Relaxed point defects in CH4N2S (Pnma)

Each is one defect in a periodic cell, named by the atoms that it adds and removes. Nearby atoms may have rearranged, and its site needn't be the most stable one. Unless it was free, the lattice is the bulk crystal's, which may come from another functional.

B in place of one C atom (BC15H64N32S16, charge -1), relaxed in r2SCAN+rVV10:
128
Lattice="7.3375 -8.4177 0 7.3375 8.4177 0 7.3375 0 10.7308" pbc="T T T"
H 9.906 -1.042 0.076
H 9.911 5.257 0.077
H 5.085 0.988 0.424
H 5.083 3.221 0.422
S 7.067 -2.026 0.539
S 7.073 6.231 0.537
H 5.474 -5.214 0.576
H 12.816 1.007 0.582
C 8.054 2.103 0.635
B 8.146 -6.315 0.739
H 8.043 0.072 0.875
H 8.051 4.134 0.869
H 8.101 -4.209 1.064
H 0.771 -0.004 1.064
N 8.435 0.957 1.206
N 8.442 3.249 1.201
N 8.549 -7.548 1.329
N 8.545 -5.081 1.328
N 4.726 0.958 1.375
N 12.202 0.964 1.405
N 12.196 3.249 1.398
N 4.725 3.251 1.375
H 11.67 -4.289 1.719
H 4.334 0.08 1.719
H 11.836 0.075 1.747
H 11.831 4.139 1.738
C 4.406 2.105 1.987
C 11.794 2.107 1.955
S 3.472 -2.127 2.145
S 10.812 -2.078 2.144
H 8.974 0.984 2.072
H 8.983 3.223 2.066
H 8.968 -7.562 2.252
H 8.961 -5.066 2.252
H 13.578 -3.279 2.625
H 6.36 -3.193 2.577
H 13.706 -1.023 2.572
H 6.237 -0.937 2.627
S 10.785 2.109 3.342
S 11.009 -6.313 3.523
N 13.778 -3.28 3.621
N 6.495 -3.222 3.585
N 13.843 -0.993 3.579
N 6.442 -0.934 3.623
C 10.246 -2.09 3.751
C 10.247 6.303 3.754
H 6.731 -4.12 4.014
H 10.326 -4.13 3.984
H 2.987 -0.075 3.985
H 10.216 -0.053 3.972
H 14.076 -0.095 4.009
H 10.218 4.267 3.975
H 6.681 -0.047 4.071
H 6.679 4.251 4.07
C 6.639 -2.086 4.266
C 13.98 -2.128 4.264
N 10.041 -3.24 4.398
N 9.985 -0.951 4.399
N 9.991 5.166 4.404
N 10.042 7.453 4.401
S 14.469 2.101 4.609
S 7.334 2.102 4.677
H 9.756 -3.226 5.374
H 9.685 -0.976 5.37
H 17.095 -0.978 5.377
H 9.686 5.19 5.373
H 12.336 0.988 5.7
H 12.327 3.226 5.695
H 12.426 -5.196 5.783
H 5.09 0.987 5.785
S 7.047 -2.102 5.925
S 14.384 -2.111 5.923
C 15.277 2.101 6.107
C 7.904 2.103 6.284
H 15.255 0.068 6.358
H 15.259 4.134 6.354
H 15.162 -4.293 6.527
H 7.823 0.082 6.529
N 11.94 0.961 6.637
N 11.935 3.253 6.633
N 11.982 -7.457 6.7
N 11.981 -5.169 6.699
N 15.621 0.955 6.708
N 15.624 3.247 6.705
N 8.146 0.96 6.937
N 8.148 3.247 6.935
H 11.598 -4.283 7.036
H 11.585 0.077 7.002
H 18.936 0.075 7.038
H 11.578 4.138 6.998
C 11.617 -6.313 7.291
C 11.63 2.108 7.258
S 10.722 -2.118 7.471
S 10.721 6.331 7.473
H 16.078 0.984 7.618
H 16.082 3.22 7.614
H 8.277 3.201 7.948
H 13.378 -1.019 7.986
H 8.273 1.007 7.95
H 13.373 5.223 7.989
H 13.345 -3.268 8.077
H 13.338 7.472 8.08
S 10.91 2.108 8.795
S 18.087 2.106 8.756
N 13.653 -3.261 9.044
N 13.653 -0.972 8.963
N 13.647 5.176 8.966
N 13.651 7.466 9.046
C 10.249 -2.074 9.115
C 17.583 -2.13 9.116
H 10.229 -0.03 9.267
H 10.231 4.245 9.27
H 10.35 -4.102 9.395
H 13.892 -0.065 9.369
H 17.68 -0.101 9.393
H 13.889 4.269 9.369
H 13.898 -4.161 9.485
H 6.561 -0.053 9.486
N 17.349 -3.286 9.731
C 13.87 -2.095 9.651
N 10.011 -0.917 9.728
C 13.868 6.299 9.652
N 10.099 -3.203 9.81
N 17.428 -1 9.808
S 14.455 -6.316 9.949
S 14.454 2.103 9.94
H 17.074 -3.323 10.709
H 9.739 -0.879 10.707

B in place of one C atom (BC15H64N32S16, atomic moments summing to 0.6 μB), relaxed in r2SCAN+rVV10:
128
Lattice="7.3375 -8.4177 0 7.3375 8.4177 0 7.3375 0 10.7308" pbc="T T T"
S 7.596 -2.016 0.708
S 7.597 6.232 0.713
N 4.56 0.958 0.875
N 11.946 0.956 0.853
N 4.554 3.247 0.874
N 11.944 3.246 0.851
C 8.123 2.106 1.138
B 8.095 -6.309 1.228
H 11.669 -4.277 1.317
H 4.341 0.064 1.318
H 8.076 0.072 1.345
H 11.75 0.06 1.306
H 8.081 4.142 1.346
H 11.749 4.141 1.305
H 8.079 -4.175 1.438
H 15.412 -0.026 1.439
C 4.377 2.102 1.532
C 11.78 2.101 1.513
N 8.323 0.962 1.786
N 8.328 3.251 1.786
N 8.28 -7.549 1.87
N 8.282 -5.069 1.87
S 3.949 -2.126 1.939
S 11.283 -2.089 1.943
H 8.542 0.976 2.779
H 8.544 3.236 2.779
H 8.517 -5.02 2.853
H 15.858 0.82 2.852
H 5.933 -3.275 3.127
H 13.209 -3.184 3.134
H 5.876 -1.025 3.13
H 13.27 -0.935 3.127
S 11.282 -6.315 3.184
S 11.369 2.102 3.17
C 10.423 -2.083 3.418
C 10.427 6.287 3.414
H 10.385 -4.117 3.627
H 3.048 -0.096 3.621
H 10.426 -0.049 3.639
H 10.431 4.254 3.638
N 6.392 -3.284 4.035
N 10.088 -3.224 4.022
N 13.712 -3.217 4.02
N 6.377 -0.992 4.017
N 10.064 -0.933 3.999
N 13.73 -0.924 4.035
N 10.069 5.138 3.997
N 10.089 7.429 4.016
H 6.769 -4.165 4.394
H 14.056 -4.111 4.372
H 6.719 -0.097 4.37
H 14.108 -0.043 4.391
C 6.74 -2.131 4.613
C 14.077 -2.077 4.613
S 7.6 2.105 4.783
H 9.564 -3.202 4.896
H 9.575 -0.951 4.892
H 16.9 -1.009 4.888
S 14.957 2.105 4.918
H 9.578 5.158 4.89
H 12.123 -5.182 5.22
H 4.786 0.97 5.22
H 12.198 0.97 5.315
H 12.196 3.237 5.315
S 7.612 -2.112 6.082
S 14.953 -2.094 6.08
N 11.931 -7.46 6.219
N 11.927 -5.17 6.218
N 11.88 0.96 6.28
N 11.877 3.247 6.279
C 7.996 2.105 6.445
C 15.423 2.105 6.559
H 11.726 -4.276 6.672
H 15.299 -4.27 6.656
H 7.96 0.064 6.656
H 11.666 0.061 6.719
H 19.068 0.064 6.672
H 11.664 4.146 6.718
H 15.4 0.068 6.767
H 15.399 4.142 6.768
C 11.77 -6.315 6.878
C 11.664 2.103 6.926
N 8.161 0.96 7.105
N 8.161 3.25 7.105
N 15.616 0.96 7.215
N 15.617 3.25 7.215
S 11.26 -2.113 7.32
S 11.263 6.319 7.322
H 15.66 -5.184 8.108
H 8.325 0.976 8.107
H 15.832 0.974 8.208
H 15.83 3.236 8.209
S 11.374 -6.314 8.543
H 13.195 -3.194 8.53
H 13.172 -0.943 8.5
H 13.168 5.156 8.507
H 13.2 7.407 8.53
S 11.137 2.104 8.558
C 10.374 -2.127 8.782
C 17.711 -2.082 8.782
H 10.411 -4.161 9.001
H 10.302 -0.094 8.993
H 17.748 -0.048 9
H 10.3 4.302 8.993
N 10.045 -3.282 9.368
N 13.704 -3.198 9.412
N 17.321 -3.219 9.363
N 9.985 -0.99 9.363
N 13.673 -0.905 9.386
N 17.381 -0.927 9.365
N 13.67 5.119 9.392
N 13.711 7.412 9.412
H 14.019 -0.013 9.743
H 14.073 -4.076 9.779
H 14.016 4.227 9.751
H 14.079 8.29 9.777
C 14.048 -2.039 9.983
C 14.051 6.254 9.986
S 14.94 -6.311 10.177
H 16.81 -3.188 10.245
H 9.476 -1.021 10.247
H 16.857 -0.936 10.24
S 14.972 2.107 10.228
H 16.862 5.145 10.244
H 12.144 -5.182 10.586
H 12.095 0.973 10.61
H 19.483 0.965 10.587
H 12.089 3.233 10.609

P in place of one S atom (C16H64N32PS15, charge -1), relaxed in r2SCAN+rVV10:
128
Lattice="7.3375 -8.4177 0 7.3375 8.4177 0 7.3375 0 10.7308" pbc="T T T"
H 5.192 1.007 0.212
H 5.2 3.194 0.214
H 5.199 -5.206 0.346
H 12.533 0.99 0.346
C 8.233 -6.313 0.683
S 7.306 -2.11 0.692
S 7.301 6.318 0.691
H 8.228 -4.287 0.945
H 0.882 0.078 0.95
C 8.112 2.105 0.97
N 8.639 -7.455 1.237
N 8.646 -5.172 1.232
H 8.005 0.079 1.217
N 4.882 0.958 1.178
N 4.883 3.243 1.177
H 8.008 4.132 1.216
N 12.093 0.958 1.262
N 12.092 3.244 1.26
H 11.805 -4.3 1.486
H 4.461 0.085 1.485
H 11.749 0.064 1.62
N 8.328 0.96 1.622
N 8.33 3.25 1.622
H 11.748 4.138 1.618
C 4.509 2.101 1.811
C 11.788 2.101 1.883
S 3.652 -2.127 1.979
S 10.992 -2.088 1.982
H 9.254 -7.393 2.068
H 9.26 -5.234 2.065
H 8.508 0.986 2.623
H 8.509 3.225 2.623
H 5.884 -3.18 2.972
H 13.227 -1.027 2.974
H 13.054 -3.275 3.088
H 5.725 -0.93 3.078
P 10.956 -6.316 3.325
S 11.068 2.1 3.427
C 10.201 -2.106 3.502
C 10.202 6.309 3.501
H 10.208 -4.17 3.728
H 2.872 -0.045 3.726
H 10.278 -0.069 3.773
H 10.281 4.272 3.773
N 6.274 -3.219 3.911
N 13.618 -0.986 3.912
N 13.517 -3.274 3.993
N 6.184 -0.93 3.986
N 9.856 -3.249 4.084
N 9.901 -0.955 4.117
N 9.905 5.159 4.118
N 9.859 7.452 4.084
H 6.66 -4.105 4.247
H 14.005 -0.1 4.246
H 13.793 -4.168 4.404
H 6.46 -0.037 4.396
C 6.543 -2.08 4.555
C 13.883 -2.125 4.559
S 7.438 2.107 4.728
S 14.714 2.108 4.744
H 9.406 -3.216 4.997
H 9.492 -0.982 5.047
H 16.747 -0.998 4.996
H 9.498 5.187 5.049
H 11.81 -7.397 5.29
H 11.806 -5.238 5.288
H 12.358 0.991 5.632
H 12.354 3.214 5.631
S 7.313 -2.098 6.082
S 14.656 -2.103 6.084
N 11.82 -7.457 6.321
N 11.815 -5.177 6.319
C 8.057 2.107 6.313
C 15.391 2.108 6.305
H 15.331 -4.281 6.569
H 7.988 0.077 6.57
H 15.371 0.072 6.558
N 12.015 0.958 6.589
N 12.008 3.246 6.588
H 15.366 4.143 6.56
H 11.536 -4.295 6.752
H 18.878 0.079 6.753
N 15.684 0.966 6.938
N 15.682 3.25 6.939
C 11.652 -6.317 6.997
H 11.669 0.068 6.955
N 8.318 0.963 6.957
N 8.322 3.251 6.955
H 11.663 4.136 6.954
C 11.726 2.102 7.219
S 10.944 -2.1 7.337
S 10.941 6.306 7.34
H 8.569 0.996 7.941
H 16.049 0.992 7.887
H 8.573 3.217 7.94
H 16.045 3.224 7.888
H 13.262 -3.15 8.274
H 13.414 -0.921 8.268
H 13.409 5.132 8.267
H 13.262 7.361 8.272
S 18.61 2.102 8.664
S 11.072 2.103 8.794
C 10.337 -2.137 8.929
C 17.678 -2.075 8.935
H 10.43 -4.173 9.152
N 13.642 -3.198 9.216
N 13.73 -0.912 9.234
H 10.39 -0.108 9.222
H 17.764 -0.038 9.154
H 10.403 4.313 9.23
N 13.726 5.122 9.232
N 13.638 7.407 9.216
N 10.074 -3.297 9.544
N 17.411 -0.915 9.547
H 13.925 -4.106 9.589
N 17.427 -3.205 9.603
N 10.075 -1.008 9.593
H 14.102 -0.04 9.615
H 14.099 4.25 9.613
H 13.923 8.315 9.589
C 13.974 -2.072 9.856
C 13.97 6.282 9.855
S 14.576 -6.314 10.016
S 14.956 2.107 10.068
H 17.12 -0.924 10.521
H 17.118 5.129 10.517
H 17.186 -3.153 10.59
H 9.825 -1.059 10.578

P in place of one S atom (C16H64N32PS15, atomic moments summing to 0.5 μB), relaxed in r2SCAN+rVV10:
128
Lattice="7.3375 -8.4177 0 7.3375 8.4177 0 7.3375 0 10.7308" pbc="T T T"
S 7.58 -2.087 0.73
S 7.621 6.337 0.716
N 4.442 0.938 0.805
N 11.947 0.928 0.892
N 4.786 3.2 0.895
N 11.947 3.216 0.892
C 8.036 -6.295 1.136
C 8.083 2.119 1.12
H 7.958 -4.254 1.34
H 4.256 0.04 1.252
H 11.719 0.033 1.329
H 4.549 4.108 1.294
H 11.73 4.11 1.336
H 8.079 4.16 1.325
H 8.019 0.083 1.353
H 15.405 0.087 1.364
C 4.412 2.072 1.513
C 11.758 2.072 1.549
N 8.259 -7.429 1.806
N 8.152 -5.147 1.798
N 8.236 0.979 1.792
N 8.287 3.265 1.771
S 11.267 -2.143 1.942
S 3.921 -2.143 1.982
H 8.405 -7.399 2.812
H 8.425 -5.15 2.776
H 8.464 1.001 2.782
H 8.486 3.25 2.767
P 11.258 -6.31 3.215
H 5.831 -3.209 3.188
H 13.177 -3.202 3.167
H 5.825 -0.956 3.175
H 13.175 -0.96 3.168
S 11.294 2.074 3.192
C 10.357 -2.118 3.39
C 10.375 6.246 3.442
H 10.28 -4.156 3.617
H 10.391 -0.079 3.604
H 10.372 4.208 3.64
H 3.054 -0.15 3.719
N 9.955 -3.249 3.973
N 10.015 -0.959 3.961
N 6.348 -0.933 4.05
N 10.012 5.091 4.007
N 10.013 7.381 4.048
N 6.342 -3.225 4.07
N 13.687 -3.226 4.05
N 13.675 -0.935 4.056
H 6.695 -4.113 4.433
H 14.061 -4.11 4.4
H 6.688 -0.041 4.41
H 14.018 -0.044 4.419
C 6.707 -2.075 4.641
C 14.04 -2.08 4.639
H 9.493 -0.967 4.836
S 7.603 2.141 4.848
H 9.446 -3.204 4.855
H 16.843 -1.073 4.932
S 14.901 2.131 4.851
H 9.53 5.1 4.905
H 12.129 0.959 5.247
H 12.133 3.213 5.238
H 4.83 0.973 5.32
H 12.291 -5.207 5.369
S 7.602 -2.067 6.097
S 14.915 -2.08 6.106
N 11.905 0.947 6.238
N 11.89 3.233 6.225
N 11.97 -7.475 6.321
N 11.997 -5.189 6.34
C 8.083 2.143 6.489
C 15.4 2.127 6.485
H 15.397 -4.236 6.71
H 19.054 0.048 6.743
H 8.047 0.104 6.707
H 11.697 0.053 6.686
H 15.358 0.088 6.706
H 11.694 4.13 6.673
H 15.404 4.168 6.699
H 11.74 -4.293 6.761
C 11.718 2.093 6.891
C 11.763 -6.335 6.98
N 8.267 1 7.146
N 15.585 0.983 7.143
N 8.289 3.285 7.143
N 15.616 3.27 7.136
S 11.265 -2.117 7.305
S 11.266 6.29 7.327
H 8.51 1.018 8.132
H 15.846 1 8.125
H 8.538 3.268 8.128
H 15.881 3.25 8.117
H 13.205 -3.218 8.511
H 13.178 -0.971 8.521
S 11.28 2.111 8.541
H 13.24 5.209 8.5
H 13.206 7.457 8.516
S 18.567 2.082 8.602
C 10.385 -2.104 8.768
C 17.729 -2.135 8.796
H 10.402 -4.134 9.03
H 10.348 -0.066 8.954
H 17.683 -0.099 9.005
H 10.444 4.252 9.049
N 10.007 -0.952 9.33
N 17.396 -3.283 9.392
N 10.042 -3.243 9.376
N 13.706 -3.239 9.399
N 17.345 -0.992 9.368
N 13.677 -0.948 9.409
N 13.755 5.19 9.379
N 13.696 7.481 9.409
H 14.137 4.307 9.722
H 14.066 -4.126 9.755
H 14.001 -0.056 9.784
H 14.039 8.372 9.774
C 14.047 -2.091 9.992
C 14.083 6.337 9.979
S 14.96 -6.317 10.21
H 9.485 -0.964 10.206
H 16.832 -1.016 10.25
S 14.984 2.111 10.199
H 16.929 -3.261 10.297
H 16.881 5.208 10.264
H 11.919 0.963 10.528
H 12.172 -5.221 10.632
H 19.484 0.948 10.626
H 12.549 3.154 10.705

B in place of one C atom (BC15H64N32S16, charge +1), relaxed in r2SCAN+rVV10:
128
Lattice="7.338 -8.4178 0 7.338 8.4178 0 7.338 0 10.7305" pbc="T T T"
H 4.991 -5.201 0.077
H 4.869 0.947 0.057
H 12.335 0.94 0.085
H 4.861 3.217 0.052
S 7.283 -1.998 0.692
S 7.292 6.254 0.694
B 8.129 -6.292 1.039
N 4.64 0.936 1.048
N 12.014 0.935 1.05
C 8.085 2.121 0.984
N 4.619 3.231 1.038
N 12.005 3.226 1.04
H 8.013 0.091 1.206
H 8.022 4.152 1.2
H 8.088 -4.164 1.276
H 15.403 0 1.305
H 11.644 -4.305 1.45
H 11.745 0.046 1.476
H 4.334 0.053 1.462
H 11.739 4.117 1.467
N 8.329 0.975 1.617
N 8.339 3.269 1.611
N 8.354 -7.527 1.696
N 8.379 -5.05 1.673
C 4.398 2.084 1.68
C 11.777 2.082 1.683
S 3.671 -2.146 1.983
S 10.997 -2.115 1.981
H 8.622 0.988 2.59
H 8.614 3.258 2.589
H 8.628 -7.567 2.669
H 8.621 -5.002 2.656
H 6.121 -3.26 2.875
H 13.358 -3.183 2.894
H 6.047 -0.998 2.882
H 13.486 -0.921 2.862
S 11.187 -6.33 3.303
S 11.197 2.088 3.297
C 10.323 6.278 3.549
C 10.325 -2.113 3.553
H 10.351 -4.146 3.776
N 6.381 -0.973 3.842
N 13.754 -0.911 3.843
H 3 -0.107 3.759
H 10.366 -0.081 3.783
H 10.377 4.251 3.796
N 6.407 -3.267 3.851
N 13.701 -3.204 3.852
N 10.06 -3.257 4.185
N 10.036 -0.965 4.173
H 6.695 -0.083 4.231
H 14.099 -0.034 4.239
H 6.673 4.324 4.244
N 10.036 5.135 4.178
N 10.045 7.425 4.17
H 6.745 -4.145 4.252
C 6.662 -2.115 4.474
C 13.994 -2.06 4.476
S 7.485 2.117 4.687
S 14.876 2.119 4.815
H 9.689 -3.242 5.131
H 9.685 -0.982 5.128
H 17.009 -1.003 5.116
H 9.684 5.156 5.131
H 12.186 -5.19 5.384
H 4.848 0.954 5.388
H 12.229 0.952 5.469
H 12.231 3.224 5.465
S 7.312 -2.101 6.058
S 14.646 -2.069 6.059
C 8.007 2.119 6.321
N 11.973 -7.473 6.383
N 11.957 -5.178 6.375
N 11.921 0.944 6.439
C 15.421 2.12 6.437
N 11.905 3.237 6.428
H 15.268 -4.267 6.549
H 7.937 0.087 6.546
H 15.367 0.087 6.649
H 15.372 4.154 6.649
H 11.686 -4.292 6.808
H 19.042 0.059 6.817
H 11.615 4.128 6.84
H 11.63 0.055 6.853
C 11.764 -6.325 7.027
N 8.223 0.973 6.968
N 8.217 3.265 6.971
N 15.649 0.972 7.077
C 11.66 2.092 7.064
N 15.654 3.269 7.076
S 10.965 -2.129 7.364
S 10.974 6.306 7.361
H 8.41 0.996 7.969
H 8.385 3.241 7.976
H 15.898 0.983 8.063
H 15.888 3.258 8.066
H 13.339 -0.961 8.235
H 13.344 -3.219 8.299
H 13.307 5.193 8.262
H 13.367 7.45 8.287
S 11.05 2.098 8.67
S 18.622 2.097 8.671
C 10.29 -2.131 8.938
C 17.624 -2.102 8.929
H 10.247 -0.097 9.139
H 10.253 4.282 9.143
H 10.415 -4.156 9.187
N 13.668 -0.919 9.196
H 17.734 -0.074 9.168
N 13.652 5.158 9.217
N 13.717 7.453 9.241
N 13.69 -3.213 9.255
N 17.311 -3.242 9.547
N 9.971 -0.99 9.549
N 10.056 -3.282 9.573
N 17.373 -0.948 9.553
H 6.738 -0.088 9.63
H 13.985 -0.026 9.577
H 13.958 4.265 9.607
H 14.044 -4.089 9.65
C 13.954 -2.047 9.851
C 13.962 6.291 9.853
S 14.851 -6.311 10.033
S 14.823 2.118 10.108
H 16.947 -3.229 10.497
H 9.606 -0.998 10.499
H 17.029 -0.957 10.509
H 17.072 5.149 10.538

O in place of one N atom (C16H64N31OS16, charge +1), relaxed in r2SCAN+rVV10:
128
Lattice="7.338 -8.4178 0 7.338 8.4178 0 7.338 0 10.7305" pbc="T T T"
H 2.727 -1.069 0.05
H 10.037 5.105 0.041
H 12.057 0.886 0.097
H 4.978 -5.309 0.234
H 5.219 0.853 0.371
H 5.23 3.101 0.415
S 7.156 -1.926 0.591
S 7.153 6.583 0.641
C 8.035 -6.1 0.735
H 7.666 7.834 0.666
C 8.043 2.278 0.913
H 7.936 0.236 1.09
N 11.879 0.823 1.098
O 8.538 -7.236 1.223
H 7.767 -4.114 1.153
N 11.941 3.111 1.18
H 8.206 4.294 1.184
N 4.734 0.823 1.264
N 4.656 3.111 1.26
N 8.155 -5.008 1.477
H 11.503 -0.057 1.457
N 8.283 1.106 1.498
H 11.595 -4.429 1.599
H 4.397 -0.076 1.617
N 8.399 3.384 1.576
H 11.673 3.998 1.608
C 4.317 1.957 1.828
C 11.646 1.955 1.779
H 9.115 -7.071 2.038
S 10.847 -2.258 2.044
S 3.569 -2.243 2.067
H 8.538 -5.067 2.419
H 8.747 1.083 2.404
H 8.743 3.324 2.53
H 5.926 -3.129 2.836
H 6.108 -0.895 2.774
H 12.924 -3.131 3.043
H 12.992 -0.884 3.01
S 10.698 -6.489 3.254
S 11.028 1.923 3.369
C 10.248 -2.258 3.651
C 10.345 6.146 3.687
N 6.354 -3.158 3.757
N 6.355 -0.872 3.759
H 10.251 -4.296 3.879
N 13.525 -3.158 3.865
N 13.526 -0.87 3.874
H 2.936 -0.239 3.888
H 10.301 -0.219 3.872
H 10.468 4.108 3.916
H 6.598 -4.06 4.172
H 13.827 -4.057 4.245
H 6.656 0.018 4.162
H 13.876 0.025 4.225
N 9.994 -3.399 4.293
N 10.016 -1.111 4.284
N 10.144 4.99 4.321
N 10.1 7.278 4.335
C 6.6 -2.017 4.401
C 13.857 -2.017 4.473
S 14.603 2.187 4.632
S 7.22 2.195 4.669
H 9.653 -1.128 5.234
H 9.718 -3.38 5.271
H 17.07 -1.168 5.282
H 9.904 4.999 5.309
H 12.356 0.842 5.655
H 5.152 0.918 5.734
H 12.547 3.082 5.712
H 12.561 -5.252 5.806
S 7.209 -2.03 5.997
S 14.658 -2.033 5.98
C 8.063 2.184 6.158
C 15.387 2.188 6.15
H 15.385 -4.2 6.413
H 8.096 0.144 6.358
H 15.414 0.151 6.365
H 15.331 4.221 6.423
N 12.013 0.825 6.612
N 12.046 3.116 6.6
N 12.061 -7.534 6.655
N 12.036 -5.242 6.68
N 8.418 1.036 6.738
N 15.725 1.045 6.748
N 8.403 3.324 6.762
N 15.7 3.332 6.767
H 11.677 -4.359 7.047
H 11.628 -0.05 6.975
H 19.047 -0.011 7.003
H 11.755 4.015 6.986
C 11.718 1.982 7.218
C 11.712 -6.397 7.262
S 10.726 -2.185 7.439
S 10.986 6.2 7.453
H 8.979 1.052 7.59
H 16.224 1.07 7.636
H 8.86 3.294 7.671
H 16.123 3.305 7.691
H 6.344 -0.788 8.015
H 13.438 -3.001 8.067
H 13.556 -0.76 8.053
H 13.315 5.365 8.241
S 10.961 2.004 8.749
S 18.227 2.004 8.762
C 17.606 -2.222 9.004
N 13.762 -0.748 9.049
N 13.869 7.689 9.017
N 13.693 -3.034 9.051
C 10.317 -2.189 9.093
H 17.564 -0.183 9.209
N 13.746 5.39 9.166
H 10.34 -4.224 9.316
H 10.438 -0.156 9.335
H 10.311 4.16 9.253
H 6.783 0.186 9.416
H 13.949 -3.931 9.463
H 14.065 0.136 9.46
N 17.314 -3.366 9.627
N 17.314 -1.08 9.627
H 14.035 4.504 9.605
C 13.955 -1.9 9.698
C 14.017 6.568 9.695
N 10.097 -3.333 9.755
N 10.175 -1.044 9.769
S 14.636 -6.123 9.956
S 14.653 2.358 10.098
H 16.803 -1.103 10.506
H 16.968 -3.339 10.582

P in place of one S atom (C16H64N32PS15, charge +1), relaxed in r2SCAN+rVV10:
128
Lattice="7.338 -8.4178 0 7.338 8.4178 0 7.338 0 10.7305" pbc="T T T"
H 4.051 1.51 0.135
H 5.064 3.561 0.331
H 5.327 -5.151 0.403
H 12.692 1.038 0.404
C 8.266 2.026 0.729
S 7.448 6.279 0.697
S 7.481 -2.2 0.776
H 8.27 -0.004 1.026
H 8.26 4.057 0.969
C 8.235 -6.377 1.079
N 4.297 1.326 1.111
N 8.703 3.18 1.242
H 8.263 -4.344 1.301
H 15.459 0.01 1.315
N 8.693 0.89 1.286
N 12.27 1.001 1.329
N 12.258 3.292 1.334
N 5.099 3.467 1.343
H 4.21 0.366 1.453
H 11.867 0.109 1.64
H 11.848 4.178 1.644
N 8.409 -7.525 1.74
N 8.547 -5.237 1.712
H 12.273 -4.081 1.855
S 3.714 -2.047 1.948
S 11.116 -2.019 1.935
C 11.909 2.142 1.917
C 4.768 2.297 1.885
H 9.289 0.929 2.111
H 9.294 3.161 2.072
H 8.669 -7.532 2.723
H 8.703 -5.25 2.717
H 13.717 -2.809 2.707
H 13.564 -0.625 2.947
H 5.751 -1.364 3.022
H 6.121 -3.565 3.098
S 11.066 2.135 3.407
C 10.442 -2.106 3.492
C 10.358 6.374 3.504
H 10.47 -4.14 3.639
N 13.876 -2.944 3.703
P 4.8 1.96 3.667
H 3.236 -0.055 3.815
H 10.374 4.349 3.79
N 6.248 -1.246 3.905
N 13.842 -0.675 3.923
H 10.508 -0.1 3.888
N 10.109 -3.285 4.043
S 6.979 2.001 4.011
H 6.875 4.567 3.992
N 6.459 -3.509 4.055
N 10.032 5.246 4.139
N 10.073 7.532 4.125
N 10.18 -1.011 4.208
H 6.458 -0.309 4.217
H 14.247 0.164 4.344
H 6.972 -4.32 4.413
C 14.117 -1.869 4.467
C 6.702 -2.298 4.579
S 15.313 2.123 4.863
H 9.694 -3.315 4.971
H 17.116 -0.914 5.099
H 9.723 5.299 5.108
H 9.856 -1.114 5.166
H 11.469 -5.315 5.571
H 12.693 3.192 5.643
H 11.771 -7.539 5.694
H 12.706 0.915 5.659
C 7.384 2.172 5.724
H 8.026 0.219 5.887
H 14.276 -4.241 6.123
S 7.52 -2.107 6.064
S 14.689 -2.017 6.058
N 8.13 1.189 6.21
N 14.452 -5.194 6.477
N 12.157 0.914 6.512
N 12.146 3.2 6.497
N 11.313 -5.276 6.58
C 15.557 2.118 6.562
N 11.888 -7.491 6.705
H 15.524 0.089 6.742
H 11.745 4.09 6.804
H 15.394 4.151 6.794
H 11.793 0.021 6.851
H 11.153 -4.356 6.999
C 11.716 2.058 7.031
H 8.69 1.352 7.058
H 19.06 0.028 7.167
N 15.753 0.968 7.208
C 11.505 -6.357 7.33
N 15.572 3.254 7.251
S 11.113 6.263 7.293
H 14.755 -5.222 7.449
S 11.11 -2.144 7.373
H 15.747 0.975 8.229
H 15.641 3.217 8.266
S 10.618 2.068 8.351
H 13.124 5.18 8.437
H 13.263 7.411 8.384
H 12.978 -3.34 8.635
H 12.887 -1.11 8.683
C 17.577 -2.152 8.765
H 9.966 4.239 8.834
C 10.245 -2.129 8.851
H 9.999 -0.098 8.907
S 18.646 2.103 9.015
H 17.806 -0.143 9.179
H 10.443 -4.147 9.254
N 17.085 -3.282 9.268
N 13.592 5.15 9.341
N 13.669 7.438 9.316
N 9.791 -0.987 9.361
N 17.351 -1.019 9.437
N 13.568 -3.36 9.465
N 10.012 -3.258 9.525
N 13.409 -1.08 9.559
H 6.721 -0.103 9.664
H 13.942 4.256 9.691
H 14.008 -4.231 9.763
H 13.706 -0.179 9.934
C 13.964 6.291 9.926
H 16.558 -3.256 10.14
C 13.877 -2.211 10.081
S 14.557 2.002 10.117
S 15.006 -6.377 10.2
H 9.262 -1 10.232
H 16.914 -1.076 10.354
H 16.929 5.224 10.448
